Relaxed structures: Fd-3m MgAl2O4(110) on P4mm BaTiO3(110)

1 cell of MgAl2O4(110) on 2 of BaTiO3(110), with [1-10] along [1-10]; the film is strained by +0.2% and −1.4% in the plane and +0.2% along its normal. The learned potential PET-MAD placed the film on the substrate, for up to three pairs of terminations. DFT then relaxed up to 6 Å on each side of the interface, with the rest of the substrate held and the rest of the film rigid, and the same atoms of each slab alone.

The strained slab of Fd-3m MgAl2O4(110) alone (28 Al, 14 Mg and 56 O atoms), relaxed in r2SCAN+rVV10:
98
Lattice="0 5.6231 0 -8.0758 0 0 0 0 33.6" pbc="T T F"
O -6.522 4.53 6.822
O -1.795 3.768 7.03
Al -8.072 3.856 7.16
Mg -5.086 3.789 8.015
Mg -6.925 0.665 8.083
O -0.018 2.349 8.133
O -3.898 2.261 8.243
Al -2.12 2.428 8.312
O -3.855 5.198 8.34
Al -2.119 4.995 8.447
O -0.259 5.047 8.494
O -2.098 0.946 9.394
Al -4.072 0.933 9.536
O -1.848 3.627 9.655
O -5.945 0.881 9.76
Al -8.033 3.694 9.786
O -6.162 3.704 9.778
Mg -1.012 0.881 11.048
O -4.139 2.129 11.074
Al -6.016 2.282 11.069
O -7.924 2.411 11.104
O -7.933 4.961 11.144
Al -6.004 5.104 11.079
O -4.12 5.27 11.088
Mg -3.065 3.689 11.152
O -5.909 0.878 12.364
O -6.139 3.691 12.364
Al -4.005 0.879 12.515
Al -8.043 3.69 12.515
O -2.101 0.879 12.666
O -1.871 3.69 12.666
Mg -7.02 0.88 13.944
O -3.891 2.138 13.943
Al -1.986 2.284 13.943
O -0.08 2.431 13.943
Mg -5.027 3.689 13.943
O -0.077 4.952 13.943
Al -1.986 5.096 13.943
O -3.894 5.24 13.943
O -2.101 0.88 15.22
O -1.871 3.69 15.22
Al -4.005 0.879 15.372
Al -8.043 3.69 15.372
O -5.909 0.878 15.523
O -6.138 3.691 15.523
Mg -0.99 0.877 16.8
O -4.115 2.141 16.8
Al -6.024 2.284 16.8
O -7.932 2.429 16.799
Mg -2.982 3.692 16.8
O -7.929 4.95 16.8
Al -6.024 5.096 16.8
O -4.118 5.242 16.8
O -5.909 0.878 18.077
O -6.139 3.691 18.077
Al -4.005 0.879 18.229
Al -8.043 3.69 18.229
O -2.101 0.879 18.38
O -1.871 3.69 18.379
Mg -7.02 0.88 19.657
O -3.891 2.138 19.657
Al -1.986 2.284 19.657
O -0.08 2.431 19.657
Mg -5.027 3.689 19.657
O -0.077 4.952 19.656
Al -1.986 5.096 19.657
O -3.894 5.24 19.656
O -2.101 0.88 20.934
O -1.871 3.69 20.934
Al -4.005 0.879 21.085
Al -8.043 3.69 21.085
O -5.909 0.878 21.236
O -6.138 3.691 21.236
Mg -3.066 3.689 22.448
O -7.933 4.965 22.445
Mg -1.012 0.883 22.547
O -4.139 2.128 22.521
Al -6.015 2.281 22.529
O -7.924 2.411 22.492
Al -6.001 5.104 22.516
O -4.12 5.269 22.505
O -5.94 0.883 23.836
Al -8.031 3.702 23.798
O -6.163 3.704 23.816
O -1.84 3.623 23.937
Al -4.07 0.934 24.057
O -2.095 0.946 24.201
Al -2.112 4.995 25.143
O -0.258 5.044 25.099
O -3.85 5.195 25.249
Al -2.112 2.425 25.283
O -3.893 2.258 25.355
Mg -6.926 0.662 25.506
O -0.018 2.332 25.487
Mg -5.084 3.788 25.567
Al -8.068 3.85 26.432
O -1.794 3.767 26.562
O -6.517 4.534 26.765
